Relaxed structures: Ni13In9 with Cu on 4 of 13 Ni sites and Al on 4 of 9 In sites

The cell and atoms relaxed within their starting symmetry. The learned potential PET-MAD chose the sites of any additives.

The crystal (Al4Cu4In5Ni9), relaxed in r2SCAN:
{"group": "Cm", "cell": {"a": 10.133, "b": 8.165, "c": 8.774, "beta": 124.13}, "sites": [["Al", "2a", 0.0024, 0.5, 0.9978], ["Al", "2a", 0.1961, 0.5, 0.6715], ["Al", "4b", 0.0604, 0.24, 0.8168], ["Cu", "2a", 0.2562, 0, 0.005], ["Cu", "2a", 0.494, 0.5, 0.9724], ["Cu", "4b", 0.2577, 0.2579, 0.5152], ["In", "2a", 0.1646, 0, 0.6375], ["In", "2a", 0.2902, 0, 0.3322], ["In", "2a", 0.3268, 0.5, 0.3677], ["In", "4b", 0.4488, 0.2842, 0.1893], ["Ni", "2a", 0.0594, 0.5, 0.3319], ["Ni", "2a", 0.2313, 0.5, 0.9719], ["Ni", "2a", 0.4404, 0, 0.6834], ["Ni", "4b", 0.0084, 0.275, 0.5165], ["Ni", "4b", 0.1688, 0.26, 0.1358], ["Ni", "4b", 0.3251, 0.2461, 0.8407]]}
